Relaxed structures from a DFT study of AlH(Me-amd) adsorbed on Al-terminated θ-CuAl2(001)

They can include metastable forms and reference structures, such as a clean host or a free molecule. Learned potentials proposed many of the starting structures, and made any amorphous part.

A slab (Al65C4Cu24H10N2), relaxed in rev-vdW-DF2 with the first 48 atoms held:
105
Lattice="12.0884 0 0 0 12.0884 0 0 0 25" pbc="T T F"
Al 3.979 0.957 6
Al 10.023 0.957 6
Al 0.957 2.065 6
Al 7.001 2.065 6
Al 5.088 3.979 6
Al 11.132 3.979 6
Al 2.065 5.088 6
Al 8.11 5.088 6
Al 3.979 7.001 6
Al 10.023 7.001 6
Al 0.957 8.11 6
Al 7.001 8.11 6
Al 5.088 10.023 6
Al 11.132 10.023 6
Al 2.065 11.132 6
Al 8.11 11.132 6
Cu 0 0 7.218
Cu 6.044 0 7.218
Cu 3.022 3.022 7.218
Cu 9.066 3.022 7.218
Cu 0 6.044 7.218
Cu 6.044 6.044 7.218
Cu 3.022 9.066 7.218
Cu 9.066 9.066 7.218
Al 2.065 0.957 8.435
Al 8.11 0.957 8.435
Al 5.088 2.065 8.435
Al 11.132 2.065 8.435
Al 0.957 3.979 8.435
Al 7.001 3.979 8.435
Al 3.979 5.088 8.435
Al 10.023 5.088 8.435
Al 2.065 7.001 8.435
Al 8.11 7.001 8.435
Al 5.088 8.11 8.435
Al 11.132 8.11 8.435
Al 0.957 10.023 8.435
Al 7.001 10.023 8.435
Al 3.979 11.132 8.435
Al 10.023 11.132 8.435
Cu 0 0 9.653
Cu 6.044 0 9.653
Cu 3.022 3.022 9.653
Cu 9.066 3.022 9.653
Cu 0 6.044 9.653
Cu 6.044 6.044 9.653
Cu 3.022 9.066 9.653
Cu 9.066 9.066 9.653
Al 10.029 0.949 10.821
Al 3.976 0.959 10.811
Al 0.94 2.073 10.776
Al 7.002 2.093 10.829
Al 5.098 3.994 10.83
Al 8.132 5.111 10.794
Al 3.966 6.988 10.842
Al 0.889 8.139 10.754
Al 5.131 10.017 10.809
Al 11.113 10.018 10.788
Al 8.133 11.131 10.818
Al 2.068 11.171 10.81
Al 11.147 3.985 10.854
Al 2.074 5.089 10.884
Al 10.055 6.995 10.875
Al 7.018 8.083 10.863
Cu 6.071 0.024 12.118
Cu 3.056 3.007 12.087
Cu 9.098 3.012 12.132
Cu 0.05 6.007 12.147
Cu 9.081 9.018 12.148
Cu 3.055 9.193 12.084
Cu 12.078 12.057 12.106
Cu 6.014 6.053 12.183
Al 2.065 7.263 13.013
Al 0.782 9.902 12.982
Al 8.189 0.896 13.088
Al 2.03 0.978 13.119
Al 5.163 2.133 13.09
Al 11.227 2.08 13.062
Al 7.037 3.993 13.14
Al 3.888 5.081 13.141
Al 8.256 6.814 13.079
Al 5.141 8.221 13.086
Al 7.016 10.038 13.132
Al 10.021 11.096 13.136
Al 3.946 11.271 13.094
Al 1.056 3.85 13.204
Al 10.118 4.932 13.347
Al 10.972 8.012 13.449
Al 0.164 6.093 14.74
H 10.855 4.95 14.947
C 2.697 5.485 14.929
N 2.043 6.852 14.882
N 1.481 4.588 14.976
H 1.771 8.749 15.72
H 3.462 8.196 15.77
C 2.412 7.869 15.879
H 2.174 2.824 15.981
H 0.415 3.088 15.977
H 4.498 6.002 16.007
C 1.387 3.595 16.062
H 4.077 4.286 16.088
C 3.655 5.302 16.097
H 2.255 7.518 16.91
H 1.446 4.058 17.06
H 3.183 5.464 17.082

A slab (Al65C4Cu24H10N2), relaxed in rev-vdW-DF2 with the first 48 atoms held:
105
Lattice="12.0884 0 0 0 12.0884 0 0 0 25" pbc="T T F"
Al 3.979 0.957 6
Al 10.023 0.957 6
Al 0.957 2.065 6
Al 7.001 2.065 6
Al 5.088 3.979 6
Al 11.132 3.979 6
Al 2.065 5.088 6
Al 8.11 5.088 6
Al 3.979 7.001 6
Al 10.023 7.001 6
Al 0.957 8.11 6
Al 7.001 8.11 6
Al 5.088 10.023 6
Al 11.132 10.023 6
Al 2.065 11.132 6
Al 8.11 11.132 6
Cu 0 0 7.218
Cu 6.044 0 7.218
Cu 3.022 3.022 7.218
Cu 9.066 3.022 7.218
Cu 0 6.044 7.218
Cu 6.044 6.044 7.218
Cu 3.022 9.066 7.218
Cu 9.066 9.066 7.218
Al 2.065 0.957 8.435
Al 8.11 0.957 8.435
Al 5.088 2.065 8.435
Al 11.132 2.065 8.435
Al 0.957 3.979 8.435
Al 7.001 3.979 8.435
Al 3.979 5.088 8.435
Al 10.023 5.088 8.435
Al 2.065 7.001 8.435
Al 8.11 7.001 8.435
Al 5.088 8.11 8.435
Al 11.132 8.11 8.435
Al 0.957 10.023 8.435
Al 7.001 10.023 8.435
Al 3.979 11.132 8.435
Al 10.023 11.132 8.435
Cu 0 0 9.653
Cu 6.044 0 9.653
Cu 3.022 3.022 9.653
Cu 9.066 3.022 9.653
Cu 0 6.044 9.653
Cu 6.044 6.044 9.653
Cu 3.022 9.066 9.653
Cu 9.066 9.066 9.653
Al 3.977 0.959 10.822
Al 0.931 2.064 10.794
Al 6.99 2.075 10.785
Al 5.085 3.98 10.805
Al 11.13 3.953 10.794
Al 8.136 5.117 10.796
Al 3.982 7.004 10.843
Al 10.025 6.999 10.822
Al 0.958 8.107 10.805
Al 7.013 8.144 10.805
Al 5.122 10.035 10.805
Al 11.141 10.012 10.785
Al 2.095 11.158 10.796
Al 9.998 0.931 10.935
Al 2.065 5.087 10.856
Al 8.101 11.123 10.938
Cu 6.053 0.019 12.139
Cu 2.978 3.032 12.136
Cu 9.063 3.02 12.107
Cu 0.01 6 12.136
Cu 6.046 6.1 12.124
Cu 3.078 9.069 12.124
Cu 9.085 9.075 12.139
Cu 12.087 12.085 12.107
Al 6.951 3.995 13.036
Al 5.315 8.338 13.04
Al 0.973 9.972 13.036
Al 2.061 0.938 13.118
Al 5.091 2.132 13.081
Al 0.717 3.739 13.052
Al 3.958 5.124 13.118
Al 10.004 5.083 13.118
Al 2.101 6.98 13.118
Al 8.159 6.976 13.111
Al 11.198 8.113 13.081
Al 3.955 11.181 13.111
Al 7.976 1.11 13.236
Al 10.176 10.998 13.236
Al 10.93 1.864 13.45
Al 7.184 10.208 13.496
N 8.522 1.116 15.13
N 10.181 11.544 15.13
C 10.056 0.989 15.161
H 8.246 3.18 15.649
H 0.157 11.264 15.649
Al 8.278 11.301 15.594
H 6.832 2.122 15.869
H 11.184 9.853 15.868
C 7.927 2.17 15.968
C 11.235 10.947 15.969
H 11.744 1.431 16.435
C 10.656 1.589 16.425
H 10.5 2.677 16.436
H 8.178 2.039 17.032
H 11.104 11.198 17.032
H 8.047 11.07 17.167
H 10.237 1.17 17.358

A slab (Al65C4Cu24H10N2), relaxed in rev-vdW-DF2 with the first 48 atoms held:
105
Lattice="12.0884 0 0 0 12.0884 0 0 0 25" pbc="T T F"
Al 3.979 0.957 6
Al 10.023 0.957 6
Al 0.957 2.065 6
Al 7.001 2.065 6
Al 5.088 3.979 6
Al 11.132 3.979 6
Al 2.065 5.088 6
Al 8.11 5.088 6
Al 3.979 7.001 6
Al 10.023 7.001 6
Al 0.957 8.11 6
Al 7.001 8.11 6
Al 5.088 10.023 6
Al 11.132 10.023 6
Al 2.065 11.132 6
Al 8.11 11.132 6
Cu 0 0 7.218
Cu 6.044 0 7.218
Cu 3.022 3.022 7.218
Cu 9.066 3.022 7.218
Cu 0 6.044 7.218
Cu 6.044 6.044 7.218
Cu 3.022 9.066 7.218
Cu 9.066 9.066 7.218
Al 2.065 0.957 8.435
Al 8.11 0.957 8.435
Al 5.088 2.065 8.435
Al 11.132 2.065 8.435
Al 0.957 3.979 8.435
Al 7.001 3.979 8.435
Al 3.979 5.088 8.435
Al 10.023 5.088 8.435
Al 2.065 7.001 8.435
Al 8.11 7.001 8.435
Al 5.088 8.11 8.435
Al 11.132 8.11 8.435
Al 0.957 10.023 8.435
Al 7.001 10.023 8.435
Al 3.979 11.132 8.435
Al 10.023 11.132 8.435
Cu 0 0 9.653
Cu 6.044 0 9.653
Cu 3.022 3.022 9.653
Cu 9.066 3.022 9.653
Cu 0 6.044 9.653
Cu 6.044 6.044 9.653
Cu 3.022 9.066 9.653
Cu 9.066 9.066 9.653
Al 3.941 6.959 10.749
Al 3.956 0.938 10.791
Al 10.011 0.931 10.821
Al 0.952 2.068 10.825
Al 7.008 2.064 10.81
Al 5.109 3.925 10.776
Al 11.152 3.971 10.811
Al 2.064 5.078 10.813
Al 8.161 5.083 10.806
Al 10.029 7.011 10.842
Al 0.963 8.141 10.849
Al 6.98 8.135 10.84
Al 11.139 10.017 10.816
Al 2.074 11.124 10.83
Al 8.115 11.126 10.817
Al 5.076 10.023 10.925
Cu 6.067 0.034 12.079
Cu 12.079 0.015 12.11
Cu 2.999 3.006 12.105
Cu 9.087 2.999 12.116
Cu 6.113 5.92 12.069
Cu 0.007 6.079 12.134
Cu 3.07 9.074 12.24
Cu 9.027 9.061 12.163
Al 5.125 7.826 13.018
Al 2.101 0.89 13.08
Al 8.158 0.911 13.101
Al 5.078 2.083 13.094
Al 11.175 2.104 13.104
Al 6.998 3.869 13.106
Al 0.925 3.971 13.114
Al 4.021 5.015 13.071
Al 10.059 5.055 13.141
Al 2.147 6.857 13.068
Al 8.202 6.884 13.065
Al 11.213 8.228 13.088
Al 6.95 10.075 13.128
Al 10.014 11.132 13.128
Al 0.963 10.122 13.204
Al 4.074 11.293 13.226
Al 3.339 9.064 14.791
N 5.17 8.294 14.867
C 5.826 9.677 14.905
N 4.604 10.581 14.972
H 4.885 6.415 15.742
H 6.563 6.994 15.854
C 5.506 7.308 15.907
H 5.317 0.222 16.019
H 7.635 9.149 15.958
H 3.554 12.077 16.001
H 2.416 8.72 16.05
C 6.793 9.849 16.067
H 7.219 10.864 16.058
C 4.518 11.551 16.079
H 5.293 7.682 16.921
H 6.335 9.68 17.056
H 4.559 11.065 17.066

A slab (Al65C4Cu24H10N2), relaxed in rev-vdW-DF2 with the first 48 atoms held:
105
Lattice="12.0884 0 0 0 12.0884 0 0 0 25" pbc="T T F"
Al 3.979 0.957 6
Al 10.023 0.957 6
Al 0.957 2.065 6
Al 7.001 2.065 6
Al 5.088 3.979 6
Al 11.132 3.979 6
Al 2.065 5.088 6
Al 8.11 5.088 6
Al 3.979 7.001 6
Al 10.023 7.001 6
Al 0.957 8.11 6
Al 7.001 8.11 6
Al 5.088 10.023 6
Al 11.132 10.023 6
Al 2.065 11.132 6
Al 8.11 11.132 6
Cu 0 0 7.218
Cu 6.044 0 7.218
Cu 3.022 3.022 7.218
Cu 9.066 3.022 7.218
Cu 0 6.044 7.218
Cu 6.044 6.044 7.218
Cu 3.022 9.066 7.218
Cu 9.066 9.066 7.218
Al 2.065 0.957 8.435
Al 8.11 0.957 8.435
Al 5.088 2.065 8.435
Al 11.132 2.065 8.435
Al 0.957 3.979 8.435
Al 7.001 3.979 8.435
Al 3.979 5.088 8.435
Al 10.023 5.088 8.435
Al 2.065 7.001 8.435
Al 8.11 7.001 8.435
Al 5.088 8.11 8.435
Al 11.132 8.11 8.435
Al 0.957 10.023 8.435
Al 7.001 10.023 8.435
Al 3.979 11.132 8.435
Al 10.023 11.132 8.435
Cu 0 0 9.653
Cu 6.044 0 9.653
Cu 3.022 3.022 9.653
Cu 9.066 3.022 9.653
Cu 0 6.044 9.653
Cu 6.044 6.044 9.653
Cu 3.022 9.066 9.653
Cu 9.066 9.066 9.653
Al 9.981 0.919 10.749
Al 3.96 0.934 10.79
Al 6.947 2.087 10.776
Al 5.086 3.986 10.81
Al 11.157 3.958 10.84
Al 2.06 5.093 10.817
Al 8.105 5.138 10.807
Al 3.954 6.989 10.821
Al 10.033 7.007 10.841
Al 0.95 8.117 10.816
Al 6.993 8.13 10.811
Al 5.09 10.019 10.825
Al 11.163 10.029 10.849
Al 2.058 11.141 10.83
Al 8.1 11.131 10.813
Al 0.957 2.054 10.925
Cu 3.056 3.045 12.079
Cu 8.943 3.091 12.069
Cu 6.021 6.065 12.116
Cu 3.037 9.057 12.11
Cu 9.1 9.074 12.134
Cu 6.028 12.066 12.104
Cu 0.008 0.047 12.241
Cu 12.084 6.005 12.162
Al 10.85 2.103 13.016
Al 8.038 0.999 13.071
Al 5.104 2.055 13.095
Al 1.011 3.931 13.13
Al 6.89 3.974 13.105
Al 3.933 5.137 13.101
Al 9.907 5.18 13.064
Al 2.066 6.993 13.128
Al 8.078 7.037 13.14
Al 5.126 8.152 13.104
Al 11.247 8.188 13.089
Al 6.993 9.991 13.114
Al 3.911 11.169 13.08
Al 9.88 11.213 13.068
Al 2.227 1.054 13.227
Al 1.052 10.025 13.201
Al 12.086 0.319 14.791
N 11.316 2.15 14.865
C 0.611 2.806 14.906
N 1.515 1.585 14.974
H 9.435 1.865 15.738
C 10.329 2.486 15.904
H 10.016 3.543 15.851
H 3.013 0.537 16.001
H 3.247 2.3 16.013
H 0.081 4.614 15.962
H 11.743 11.481 16.048
C 2.488 1.501 16.078
C 0.781 3.772 16.07
H 1.796 4.197 16.063
H 10.702 2.272 16.918
H 2.005 1.546 17.066
H 0.611 3.313 17.058

A slab (Al65C4Cu24H10N2), relaxed in rev-vdW-DF2 with the first 48 atoms held:
105
Lattice="12.0884 0 0 0 12.0884 0 0 0 25" pbc="T T F"
Al 3.979 0.957 6
Al 10.023 0.957 6
Al 0.957 2.065 6
Al 7.001 2.065 6
Al 5.088 3.979 6
Al 11.132 3.979 6
Al 2.065 5.088 6
Al 8.11 5.088 6
Al 3.979 7.001 6
Al 10.023 7.001 6
Al 0.957 8.11 6
Al 7.001 8.11 6
Al 5.088 10.023 6
Al 11.132 10.023 6
Al 2.065 11.132 6
Al 8.11 11.132 6
Cu 0 0 7.218
Cu 6.044 0 7.218
Cu 3.022 3.022 7.218
Cu 9.066 3.022 7.218
Cu 0 6.044 7.218
Cu 6.044 6.044 7.218
Cu 3.022 9.066 7.218
Cu 9.066 9.066 7.218
Al 2.065 0.957 8.435
Al 8.11 0.957 8.435
Al 5.088 2.065 8.435
Al 11.132 2.065 8.435
Al 0.957 3.979 8.435
Al 7.001 3.979 8.435
Al 3.979 5.088 8.435
Al 10.023 5.088 8.435
Al 2.065 7.001 8.435
Al 8.11 7.001 8.435
Al 5.088 8.11 8.435
Al 11.132 8.11 8.435
Al 0.957 10.023 8.435
Al 7.001 10.023 8.435
Al 3.979 11.132 8.435
Al 10.023 11.132 8.435
Cu 0 0 9.653
Cu 6.044 0 9.653
Cu 3.022 3.022 9.653
Cu 9.066 3.022 9.653
Cu 0 6.044 9.653
Cu 6.044 6.044 9.653
Cu 3.022 9.066 9.653
Cu 9.066 9.066 9.653
Al 3.971 0.927 10.77
Al 10.027 0.935 10.815
Al 6.97 2.078 10.818
Al 5.071 3.993 10.842
Al 11.147 3.954 10.815
Al 2.063 5.111 10.81
Al 8.093 5.109 10.825
Al 10.002 7.012 10.846
Al 0.956 8.115 10.809
Al 6.989 8.116 10.777
Al 5.085 10.004 10.829
Al 11.155 10.021 10.778
Al 2.084 11.106 10.849
Al 8.119 11.117 10.842
Al 0.971 2.044 10.856
Al 3.962 7.007 10.858
Cu 3.028 9.041 12.04
Cu 3.013 3.02 12.132
Cu 9.051 3.02 12.124
Cu 12.016 6.053 12.101
Cu 6.055 12.044 12.134
Cu 5.977 6.095 12.189
Cu 9.114 9.07 12.15
Cu 0.085 12.039 12.184
Al 2.309 0.815 13.032
Al 6.898 9.812 13.022
Al 8.163 0.905 13.088
Al 5.08 2.022 13.126
Al 11.166 2.078 13.106
Al 6.918 3.926 13.092
Al 0.902 3.979 13.114
Al 9.916 5.146 13.089
Al 3.832 5.172 13.069
Al 8.069 7.023 13.145
Al 11.361 8.361 13.059
Al 10.054 11.164 13.124
Al 1.847 7.032 13.239
Al 4.157 10.947 13.35
Al 4.849 8.094 13.437
Al 1.331 10.097 13.489
C 3.793 10.084 15.203
N 4.209 8.596 15.254
N 2.248 10.006 15.264
Al 2.34 8.058 15.522
H 1.701 11.899 16.118
H 5.3 7.094 16.238
H 6.151 8.656 16.179
H 0.482 10.606 16.234
H 5.494 10.918 16.227
H 4.065 11.956 16.242
C 5.162 8.185 16.31
C 1.563 10.818 16.292
C 4.398 10.91 16.326
H 2.016 7.605 17.027
H 4.791 8.408 17.322
H 1.895 10.574 17.312
H 4.152 10.557 17.341
